Relaxed structures: P4/nmm SrHBr(001) on C2/m Ga2O3(100)

2 cells of SrHBr(001) on 2 of Ga2O3(100), with [1-10] along [001]; the film is strained by +2.0% and −2.5% in the plane and +0.7% along its normal. The learned potential PET-MAD placed the film on the substrate, for up to three pairs of terminations. DFT then relaxed up to 6 Å on each side of the interface, with the rest of the substrate held and the rest of the film rigid, and the same atoms of each slab alone.

The interface (12 Br, 32 Ga, 12 H, 48 O and 12 Sr atoms), relaxed in r2SCAN+rVV10:
116
Lattice="0 5.807 0 -6.0793 0 0 0 0 57.6" pbc="T T F"
O -4.562 1.219 6.637
O -1.522 1.219 6.637
O -4.56 4.522 6.656
O -1.52 4.522 6.656
Ga -3.042 5.777 6.914
Ga -0.002 5.777 6.914
Ga -4.56 2.866 7.515
Ga -1.52 2.866 7.515
O -3.04 2.854 8.577
O 0 2.854 8.577
O -3.04 5.8 8.805
O 0 5.8 8.805
Ga -4.559 5.769 9.819
Ga -1.52 5.769 9.819
Ga -3.042 2.958 10.525
Ga -0.002 2.958 10.525
O -4.561 1.573 10.73
O -1.521 1.573 10.73
O -4.561 4.153 10.66
O -1.522 4.153 10.66
O -3.04 2.749 12.549
O 0 2.749 12.549
O -3.04 0.141 12.637
O 0 0.141 12.637
Ga -4.559 1.353 12.717
Ga -1.52 1.353 12.717
Ga -3.04 4.341 13.525
Ga 0 4.341 13.525
O -4.559 1.485 14.647
O -1.52 1.485 14.647
O -4.559 4.299 14.563
O -1.52 4.299 14.563
Ga -3.04 1.442 15.686
Ga 0 1.442 15.686
Ga -4.559 4.431 16.494
Ga -1.52 4.431 16.494
O -3.04 5.643 16.574
O 0 5.643 16.574
O -3.04 3.035 16.662
O 0 3.035 16.662
O -4.559 4.206 18.49
O -1.52 4.206 18.49
O -4.559 1.599 18.578
O -1.52 1.599 18.578
Ga -3.04 2.811 18.658
Ga 0 2.811 18.658
Ga -4.559 5.799 19.466
Ga -1.52 5.799 19.466
O -3.04 5.756 20.505
O 0 5.756 20.505
O -3.04 2.943 20.588
O 0 2.943 20.588
Ga -4.559 2.9 21.627
Ga -1.52 2.9 21.627
Ga -3.04 0.081 22.435
Ga 0 0.081 22.435
O -4.559 1.293 22.515
O -1.52 1.293 22.515
O -4.559 4.492 22.603
O -1.52 4.492 22.603
O -6.075 5.664 24.423
O -3.042 5.664 24.424
O -6.075 3.083 24.493
O -3.042 3.083 24.493
Ga -4.559 4.282 24.612
Ga -1.519 4.277 24.608
Ga -6.067 1.469 25.337
Ga -3.051 1.469 25.336
O -1.519 1.436 26.333
O -4.559 1.437 26.373
O -4.559 4.383 26.562
O -1.519 4.383 26.551
Ga -3.034 4.37 27.611
Ga -0.004 4.37 27.611
Ga -1.519 1.46 28.206
Ga -4.559 1.461 28.284
O -3.03 0.204 28.496
O -0.008 0.204 28.496
O -3.029 2.721 28.477
O -0.009 2.721 28.478
Br -4.558 1.473 31.263
Br -1.518 4.372 31.303
Sr -1.517 1.47 32.513
Sr -4.557 4.375 32.474
H -6.064 0.026 33.846
H -3.05 0.026 33.846
H -6.064 2.915 33.847
H -3.05 2.915 33.846
Sr -4.557 1.471 35.211
Sr -1.517 4.374 35.176
Br -1.517 1.471 36.367
Br -4.557 4.374 36.367
Br -4.554 1.472 38.567
Br -1.514 4.375 38.567
Sr -1.516 1.471 39.745
Sr -4.556 4.374 39.745
H -6.078 0.018 41.113
H -3.035 0.018 41.112
H -6.075 2.922 41.112
H -3.039 2.921 41.113
Sr -4.557 1.47 42.48
Sr -1.517 4.374 42.48
Br -1.517 1.471 43.658
Br -4.557 4.374 43.658
Br -4.554 1.472 45.858
Br -1.514 4.375 45.858
Sr -1.526 1.472 47.046
Sr -4.565 4.376 47.046
H -3.043 0.018 48.401
H -0.001 0.021 48.401
H -3.04 2.925 48.401
H -0.003 2.921 48.401
Sr -4.559 1.473 49.743
Sr -1.519 4.376 49.743
Br -1.518 1.474 51.033
Br -4.558 4.378 51.033

The strained slab of P4/nmm SrHBr(001) alone (12 Br, 12 H and 12 Sr atoms), relaxed in r2SCAN+rVV10:
36
Lattice="0 5.807 0 -6.0793 0 0 0 0 33.6" pbc="T T F"
Br -4.554 1.472 6.907
Br -1.514 4.375 6.907
Sr -1.515 1.472 8.171
Sr -4.555 4.375 8.171
H -6.074 0.019 9.521
H -3.034 0.019 9.52
H -6.074 2.922 9.52
H -3.034 2.923 9.521
Sr -4.554 1.471 10.875
Sr -1.515 4.374 10.875
Br -1.514 1.47 12.05
Br -4.553 4.373 12.05
Br -4.55 1.471 14.25
Br -1.51 4.374 14.25
Sr -1.512 1.47 15.428
Sr -4.552 4.373 15.428
H -6.074 0.017 16.797
H -3.031 0.018 16.796
H -6.071 2.921 16.796
H -3.035 2.921 16.797
Sr -4.553 1.469 18.164
Sr -1.514 4.373 18.164
Br -1.514 1.47 19.341
Br -4.553 4.373 19.341
Br -4.55 1.471 21.541
Br -1.51 4.374 21.541
Sr -1.522 1.472 22.73
Sr -4.561 4.375 22.73
H -6.076 0.02 24.084
H -3.039 0.017 24.085
H -6.078 2.921 24.085
H -3.036 2.924 24.084
Sr -4.555 1.472 25.427
Sr -1.515 4.375 25.427
Br -1.514 1.474 26.717
Br -4.554 4.377 26.717
